Relaxed structures from a DFT study of W at the coincidence interface of Ru(0001) with N-terminated TiN(111)

They can include metastable forms and reference structures, such as a clean host or a free molecule. Learned potentials proposed many of the starting structures, and made any amorphous part.

A slab (N52Ru95Ti39W), relaxed in r2SCAN with the first 42 atoms held:
187
Lattice="10.8172 0 0 -5.4086 9.368 0 0 0 32.32" pbc="T T F"
Ti 9.144 0.447 12.426
Ti 2.055 4.119 12.426
Ti -0.004 6.265 12.419
Ti 2.906 6.959 12.419
Ti -2.037 8.423 12.426
Ti 0.85 9.132 12.419
Ti 4.148 1.972 12.506
Ti 7.049 2.635 12.461
Ti -0.861 3.333 12.506
Ti 4.997 4.84 12.461
Ti -2.885 5.514 12.461
Ti 5.874 7.683 12.506
Ti 1.251 1.207 12.551
N 6.66 4.33 13.327
N 5.814 1.442 13.391
N 8.689 2.129 13.389
N 3.739 3.672 13.389
N -1.234 5.041 13.391
N 4.582 6.506 13.391
N -3.267 7.187 13.389
N 2.965 0.698 13.546
N 0.834 2.946 13.546
N 1.654 5.78 13.539
N -0.399 7.939 13.539
N 2.498 8.637 13.539
N 5.362 9.345 13.546
Ru 1.289 4.349 15.199
Ru -1.455 8.971 15.199
Ru 3.919 9.037 15.199
Ru 2.671 1.917 15.264
Ru 5.382 1.933 15.306
Ru 8.087 2.047 15.318
Ru -0.074 2.081 15.264
Ru 3.969 4.234 15.318
Ru 6.66 4.33 15.319
Ru -1.444 4.422 15.306
Ru 2.573 6.64 15.287
Ru 5.222 6.634 15.306
Ru -2.895 6.707 15.318
Ru -0.114 6.713 15.287
Ru -4.252 8.99 15.264
Ru 1.293 9.004 15.287
N 0.007 0.008 6.517
N 2.911 0.729 6.517
N 5.824 1.448 6.506
N 8.743 2.166 6.507
N 0.835 2.884 6.517
N 3.744 3.607 6.507
N 6.66 4.33 6.498
N -1.244 5.047 6.505
N 1.667 5.767 6.503
N 4.581 6.494 6.505
N -3.326 7.216 6.507
N -0.417 7.935 6.503
N 2.502 8.655 6.503
Ti 1.251 7.452 7.243
Ti 4.575 0.246 7.26
Ti 7.489 0.969 7.253
Ti -0.415 1.687 7.272
Ti 2.499 2.409 7.272
Ti 5.411 3.131 7.252
Ti 8.322 3.848 7.252
Ti 0.421 4.567 7.26
Ti 3.334 5.292 7.253
Ti 6.245 6.011 7.252
Ti -1.662 6.728 7.253
Ti 4.165 8.176 7.26
Ti -3.741 8.893 7.272
N 9.162 0.487 8.803
N 1.251 1.207 8.825
N 4.157 1.929 8.804
N 7.078 2.651 8.793
N -0.827 3.363 8.804
N 2.08 4.084 8.803
N 4.997 4.807 8.793
N -2.913 5.531 8.793
N 0.001 6.249 8.787
N 2.918 6.971 8.787
N 5.832 7.698 8.804
N -2.081 8.418 8.803
N 0.834 9.136 8.788
Ti 0.008 0.006 9.946
Ti 2.913 0.732 9.946
Ti 5.809 1.436 9.916
Ti 8.737 2.157 9.917
Ti 0.832 2.884 9.946
Ti 3.74 3.617 9.917
Ti 6.66 4.33 9.888
Ti -1.226 5.04 9.916
Ti 1.672 5.783 9.905
Ti 4.578 6.513 9.916
Ti -3.315 7.215 9.917
Ti -0.405 7.922 9.905
Ti 2.486 8.652 9.905
N 4.578 0.24 11.143
N 7.492 0.962 11.126
N 5.406 3.124 11.11
N 8.33 3.847 11.11
N 0.425 4.571 11.142
N 3.326 5.293 11.126
N 6.242 6.018 11.11
N -1.657 6.735 11.126
N 1.251 7.452 11.138
N 4.159 8.178 11.142
N -0.403 1.688 11.176
N 2.495 2.399 11.176
N -3.747 8.902 11.177
Ru -0.107 0.437 17.34
Ru 2.596 0.419 17.334
Ru 5.293 0.415 17.345
Ru 8.018 0.429 17.339
Ru 1.262 2.768 17.334
Ru -0.085 5.107 17.347
Ru 2.602 5.102 17.334
Ru -1.46 7.457 17.336
Ru 1.251 7.453 17.336
Ru 3.949 7.472 17.35
Ru -1.436 2.775 17.368
Ru 3.951 2.75 17.366
Ru 6.663 2.777 17.371
Ru -2.814 5.112 17.373
Ru 5.31 5.102 17.371
Ru -4.173 7.465 17.367
Ru -0.098 1.996 19.485
Ru 2.605 1.981 19.489
Ru 5.313 1.985 19.482
Ru 8.017 1.998 19.478
Ru -1.454 4.338 19.486
Ru 1.257 4.327 19.472
Ru 3.959 4.321 19.483
Ru 6.659 4.33 19.495
Ru -2.812 6.671 19.486
Ru -0.106 6.671 19.468
Ru 2.599 6.668 19.459
Ru 5.305 6.667 19.477
Ru -4.161 9.012 19.483
Ru -1.459 9.011 19.473
Ru 1.25 9.012 19.459
Ru 3.954 9.021 19.489
Ru -0.094 0.433 21.636
Ru 2.601 0.427 21.64
Ru 5.308 0.424 21.637
Ru 8 0.43 21.627
Ru -1.453 2.764 21.632
Ru 1.248 2.77 21.64
Ru 3.953 2.768 21.638
Ru 6.66 2.767 21.639
Ru -2.807 5.112 21.642
Ru -0.1 5.114 21.64
Ru 2.599 5.114 21.632
Ru 5.304 5.114 21.638
Ru 3.95 7.443 21.63
Ru -4.165 7.458 21.632
Ru -1.452 7.458 21.636
Ru 1.253 7.456 21.624
Ru -0.104 2.004 23.78
Ru 2.599 1.988 23.774
Ru 5.304 1.988 23.772
Ru 8.011 2.003 23.778
Ru -1.455 4.327 23.766
Ru 1.251 4.329 23.771
Ru 3.952 4.33 23.771
Ru 6.655 4.33 23.776
Ru -2.811 6.676 23.765
Ru -0.101 6.675 23.765
Ru 2.586 6.666 23.775
Ru 5.317 6.667 23.778
Ru -4.148 9.007 23.78
Ru -1.456 9.018 23.772
Ru 1.237 9.005 23.776
W 3.953 9.015 23.797
Ru -0.094 0.432 25.835
Ru 2.61 0.424 25.82
Ru 5.299 0.42 25.817
Ru 8 0.432 25.833
Ru -1.456 2.779 25.824
Ru 1.25 2.78 25.821
Ru 3.953 2.769 25.818
Ru 6.66 2.78 25.816
Ru -2.807 5.112 25.811
Ru -0.1 5.114 25.813
Ru 2.591 5.107 25.818
Ru 5.314 5.107 25.815
Ru -4.153 7.45 25.823
Ru 1.241 7.448 25.822
Ru 3.951 7.444 25.833
Ru -1.453 7.456 25.813

A slab (N52Ru95Ti39W), relaxed in r2SCAN with the first 42 atoms held:
187
Lattice="10.8172 0 0 -5.4086 9.368 0 0 0 32.32" pbc="T T F"
Ti 9.144 0.447 12.426
Ti 2.055 4.119 12.426
Ti -0.004 6.265 12.419
Ti 2.906 6.959 12.419
Ti -2.037 8.423 12.426
Ti 0.85 9.132 12.419
Ti 4.148 1.972 12.506
Ti 7.049 2.635 12.461
Ti -0.861 3.333 12.506
Ti 4.997 4.84 12.461
Ti -2.885 5.514 12.461
Ti 5.874 7.683 12.506
Ti 1.251 1.207 12.551
N 6.66 4.33 13.327
N 5.814 1.442 13.391
N 8.689 2.129 13.389
N 3.739 3.672 13.389
N -1.234 5.041 13.391
N 4.582 6.506 13.391
N -3.267 7.187 13.389
N 2.965 0.698 13.546
N 0.834 2.946 13.546
N 1.654 5.78 13.539
N -0.399 7.939 13.539
N 2.498 8.637 13.539
N 5.362 9.345 13.546
Ru 1.289 4.349 15.199
Ru -1.455 8.971 15.199
Ru 3.919 9.037 15.199
Ru 2.671 1.917 15.264
Ru 5.382 1.933 15.306
Ru 8.087 2.047 15.318
Ru -0.074 2.081 15.264
Ru 3.969 4.234 15.318
Ru 6.66 4.33 15.319
Ru -1.444 4.422 15.306
Ru 2.573 6.64 15.287
Ru 5.222 6.634 15.306
Ru -2.895 6.707 15.318
Ru -0.114 6.713 15.287
Ru -4.252 8.99 15.264
Ru 1.293 9.004 15.287
N 0.007 0.008 6.517
N 2.911 0.729 6.517
N 5.824 1.448 6.506
N 8.743 2.166 6.508
N 0.835 2.884 6.517
N 3.744 3.607 6.507
N 6.659 4.33 6.499
N -1.245 5.048 6.505
N 1.667 5.767 6.503
N 4.581 6.494 6.505
N -3.326 7.216 6.507
N -0.417 7.935 6.503
N 2.502 8.655 6.503
Ti 1.25 7.452 7.244
Ti 4.575 0.246 7.26
Ti 7.489 0.969 7.253
Ti -0.415 1.687 7.272
Ti 2.499 2.409 7.272
Ti 5.41 3.131 7.252
Ti 8.322 3.848 7.252
Ti 0.421 4.567 7.26
Ti 3.334 5.292 7.253
Ti 6.245 6.011 7.252
Ti -1.662 6.728 7.253
Ti 4.165 8.176 7.26
Ti -3.741 8.893 7.272
N 9.162 0.487 8.803
N 1.251 1.207 8.825
N 4.157 1.929 8.804
N 7.077 2.651 8.793
N -0.827 3.363 8.805
N 2.08 4.084 8.803
N 4.997 4.807 8.793
N -2.913 5.531 8.794
N 0.001 6.249 8.787
N 2.918 6.972 8.788
N 5.832 7.698 8.805
N -2.081 8.418 8.803
N 0.834 9.137 8.788
Ti 0.008 0.006 9.946
Ti 2.912 0.732 9.946
Ti 5.809 1.436 9.916
Ti 8.737 2.157 9.917
Ti 0.832 2.884 9.946
Ti 3.739 3.617 9.917
Ti 6.659 4.33 9.888
Ti -1.227 5.04 9.916
Ti 1.672 5.784 9.905
Ti 4.578 6.513 9.916
Ti -3.315 7.215 9.917
Ti -0.405 7.922 9.905
Ti 2.485 8.652 9.905
N 4.577 0.24 11.143
N 7.492 0.962 11.126
N 5.406 3.124 11.11
N 8.33 3.847 11.11
N 0.425 4.571 11.142
N 3.326 5.293 11.126
N 6.242 6.018 11.11
N -1.657 6.735 11.126
N 1.251 7.452 11.138
N 4.159 8.178 11.142
N -0.404 1.688 11.176
N 2.495 2.4 11.176
N -3.747 8.902 11.176
Ru -0.107 0.437 17.336
Ru 2.593 0.417 17.336
Ru 5.293 0.414 17.348
Ru 8.016 0.431 17.337
Ru 1.26 2.765 17.336
Ru -0.086 5.106 17.348
Ru 2.601 5.102 17.337
Ru -1.463 7.456 17.337
Ru 1.249 7.452 17.339
Ru 3.948 7.469 17.348
Ru 3.95 2.75 17.365
Ru -1.438 2.775 17.365
Ru 6.663 2.775 17.372
Ru -2.816 5.112 17.372
Ru 5.308 5.102 17.372
Ru -4.175 7.464 17.365
Ru -0.099 1.99 19.494
Ru 2.6 1.978 19.493
Ru 5.31 1.983 19.483
Ru 8.013 1.993 19.483
Ru -1.457 4.335 19.483
Ru 1.253 4.324 19.471
Ru 3.955 4.32 19.483
Ru 6.656 4.328 19.496
Ru -2.817 6.671 19.483
Ru -0.109 6.67 19.465
Ru 2.602 6.667 19.465
Ru 5.298 6.666 19.483
Ru -4.168 9.014 19.493
Ru -1.463 9.008 19.471
Ru 1.249 9.016 19.465
Ru 3.952 9.019 19.471
Ru -0.109 0.424 21.645
Ru 2.599 0.424 21.646
Ru 5.297 0.419 21.629
Ru 8.012 0.419 21.625
Ru -1.456 2.766 21.635
Ru 1.244 2.77 21.645
Ru 3.946 2.765 21.634
Ru 6.654 2.766 21.637
Ru -2.811 5.111 21.637
Ru -0.099 5.109 21.63
Ru 2.589 5.107 21.624
Ru 5.3 5.109 21.636
Ru -4.165 7.455 21.635
Ru -1.457 7.46 21.625
Ru 1.245 7.451 21.627
Ru 3.946 7.459 21.629
Ru -0.11 1.986 23.778
Ru 2.595 1.986 23.777
Ru 5.298 1.984 23.762
Ru 8.005 1.984 23.762
Ru -1.459 4.328 23.762
Ru 1.243 4.329 23.777
Ru 3.945 4.328 23.762
Ru 6.651 4.328 23.769
Ru -2.813 6.673 23.762
Ru -0.111 6.67 23.773
Ru 2.596 6.668 23.773
Ru 5.298 6.672 23.761
Ru -4.166 9.011 23.777
Ru -1.461 9.011 23.777
Ru 1.244 9.014 23.773
Ru 3.947 9.012 23.777
Ru -0.121 0.416 25.828
Ru 2.609 0.419 25.827
Ru 5.283 0.444 25.828
Ru 8.025 0.443 25.827
Ru -1.458 2.767 25.819
Ru 1.242 2.783 25.828
Ru 3.948 2.765 25.819
Ru 6.652 2.754 25.805
Ru -2.802 5.116 25.805
Ru -0.117 5.086 25.827
Ru 2.602 5.081 25.827
Ru 5.288 5.114 25.805
Ru -4.166 7.452 25.819
Ru -1.487 7.458 25.827
W 1.245 7.451 25.806
Ru 3.972 7.457 25.828

A slab (N52Ru96Ti39W, net moment 1 μB), relaxed in r2SCAN with the first 42 atoms held:
188
Lattice="10.8172 0 0 -5.4086 9.368 0 0 0 32.32" pbc="T T F"
Ti 9.144 0.447 12.426
Ti 2.055 4.119 12.426
Ti -0.004 6.265 12.419
Ti 2.906 6.959 12.419
Ti -2.037 8.423 12.426
Ti 0.85 9.132 12.419
Ti 4.148 1.972 12.506
Ti 7.049 2.635 12.461
Ti -0.861 3.333 12.506
Ti 4.997 4.84 12.461
Ti -2.885 5.514 12.461
Ti 5.874 7.683 12.506
Ti 1.251 1.207 12.551
N 6.66 4.33 13.327
N 5.814 1.442 13.391
N 8.689 2.129 13.389
N 3.739 3.672 13.389
N -1.234 5.041 13.391
N 4.582 6.506 13.391
N -3.267 7.187 13.389
N 2.965 0.698 13.546
N 0.834 2.946 13.546
N 1.654 5.78 13.539
N -0.399 7.939 13.539
N 2.498 8.637 13.539
N 5.362 9.345 13.546
Ru 1.289 4.349 15.199
Ru -1.455 8.971 15.199
Ru 3.919 9.037 15.199
Ru 2.671 1.917 15.264
Ru 5.382 1.933 15.306
Ru 8.087 2.047 15.318
Ru -0.074 2.081 15.264
Ru 3.969 4.234 15.318
Ru 6.66 4.33 15.319
Ru -1.444 4.422 15.306
Ru 2.573 6.64 15.287
Ru 5.222 6.634 15.306
Ru -2.895 6.707 15.318
Ru -0.114 6.713 15.287
Ru -4.252 8.99 15.264
Ru 1.293 9.004 15.287
W 0.002 6.249 5.486
N -1.177 5.114 6.324
N 1.576 5.793 6.319
N -0.389 7.842 6.316
N 0.007 0.01 6.486
N 2.937 0.714 6.494
N 5.815 1.432 6.481
N 8.744 2.195 6.487
N 0.834 2.906 6.548
N 3.736 3.627 6.484
N 6.682 4.329 6.478
N 4.559 6.48 6.484
N -3.303 7.209 6.541
N 2.489 8.644 6.532
Ti 5.412 3.129 7.248
Ti 4.576 0.273 7.312
Ti 7.488 1.001 7.262
Ti -0.428 1.669 7.283
Ti 2.532 2.393 7.276
Ti 8.302 3.836 7.303
Ti 3.36 5.282 7.306
Ti 6.218 5.995 7.262
Ti 4.188 8.177 7.273
Ti -3.753 8.917 7.284
Ti -1.811 6.778 7.545
Ti 1.367 7.563 7.536
Ti 0.462 4.413 7.552
N 4.156 1.926 8.736
N 7.085 2.651 8.73
N 4.997 4.812 8.728
N -2.908 5.525 8.745
N 2.913 6.963 8.735
N 0.829 9.138 8.734
N 9.174 0.5 8.776
N 1.259 1.19 8.797
N -0.831 3.375 8.753
N 2.086 4.089 8.754
N 0.002 6.25 8.795
N 5.816 7.701 8.776
N -2.067 8.416 8.754
Ti 2.92 0.686 9.937
Ti 5.847 1.42 9.907
Ti 8.773 2.182 9.917
Ti 3.714 3.588 9.911
Ti 6.648 4.364 9.885
Ti 4.53 6.53 9.913
Ti 2.495 8.663 9.938
Ti 0.007 0.004 9.951
Ti 0.843 2.867 9.974
Ti -1.208 5.068 9.978
Ti 1.646 5.789 9.969
Ti -3.339 7.22 9.95
Ti -0.391 7.902 9.969
N 4.584 0.25 11.136
N 7.497 0.979 11.129
N 5.406 3.125 11.088
N 8.319 3.847 11.101
N 3.333 5.284 11.121
N 6.231 6.013 11.111
N -1.67 6.737 11.145
N -0.403 1.68 11.185
N 2.507 2.388 11.18
N 0.423 4.559 11.163
N 1.261 7.459 11.163
N 4.172 8.178 11.152
N -3.753 8.909 11.185
Ru -0.105 0.438 17.335
Ru 2.594 0.418 17.335
Ru 5.295 0.414 17.346
Ru 8.016 0.43 17.337
Ru 1.261 2.765 17.337
Ru -0.085 5.107 17.346
Ru 2.603 5.105 17.335
Ru -1.46 7.456 17.336
Ru 1.25 7.453 17.333
Ru 3.949 7.47 17.345
Ru -1.437 2.776 17.364
Ru 3.952 2.75 17.363
Ru 6.664 2.775 17.373
Ru -2.813 5.112 17.373
Ru 5.309 5.103 17.373
Ru -4.173 7.465 17.363
Ru -0.096 1.992 19.491
Ru 2.604 1.981 19.49
Ru 5.314 1.984 19.485
Ru 8.015 1.994 19.484
Ru -1.454 4.337 19.484
Ru 1.257 4.327 19.471
Ru 3.958 4.322 19.485
Ru 6.659 4.33 19.494
Ru -2.814 6.672 19.484
Ru -0.105 6.672 19.465
Ru 2.604 6.669 19.466
Ru 5.301 6.668 19.484
Ru -4.165 9.015 19.49
Ru -1.459 9.01 19.471
Ru 1.252 9.016 19.465
Ru 3.954 9.021 19.471
Ru -0.104 0.426 21.641
Ru 2.603 0.427 21.64
Ru 5.306 0.424 21.636
Ru 8.01 0.424 21.632
Ru -1.453 2.769 21.634
Ru 1.249 2.771 21.64
Ru 3.952 2.768 21.634
Ru 6.659 2.768 21.639
Ru -2.806 5.113 21.639
Ru -0.101 5.114 21.637
Ru 2.598 5.113 21.632
Ru 5.303 5.112 21.639
Ru -4.16 7.455 21.634
Ru -1.452 7.456 21.632
Ru 1.249 7.453 21.625
Ru 3.95 7.455 21.636
Ru -0.104 1.988 23.771
Ru 2.6 1.988 23.77
Ru 5.304 1.988 23.768
Ru 8.01 1.988 23.768
Ru -1.455 4.33 23.768
Ru 1.248 4.33 23.766
Ru 3.951 4.33 23.768
Ru 6.656 4.331 23.77
Ru -2.808 6.674 23.768
Ru -0.104 6.673 23.767
Ru 2.599 6.672 23.767
Ru 5.304 6.673 23.768
Ru -4.16 9.015 23.771
Ru -1.456 9.014 23.766
Ru 1.249 9.014 23.767
Ru 3.952 9.014 23.766
Ru -0.102 0.427 25.817
Ru 2.601 0.429 25.816
Ru 5.308 0.425 25.813
Ru 8.01 0.426 25.814
Ru -1.455 2.77 25.813
Ru 1.248 2.769 25.816
Ru 3.953 2.768 25.813
Ru 6.658 2.768 25.812
Ru -2.806 5.113 25.812
Ru -0.103 5.115 25.814
Ru 2.6 5.112 25.813
Ru 5.304 5.112 25.812
Ru -4.16 7.453 25.813
Ru -1.454 7.454 25.814
Ru 1.249 7.453 25.811
Ru 3.95 7.452 25.814
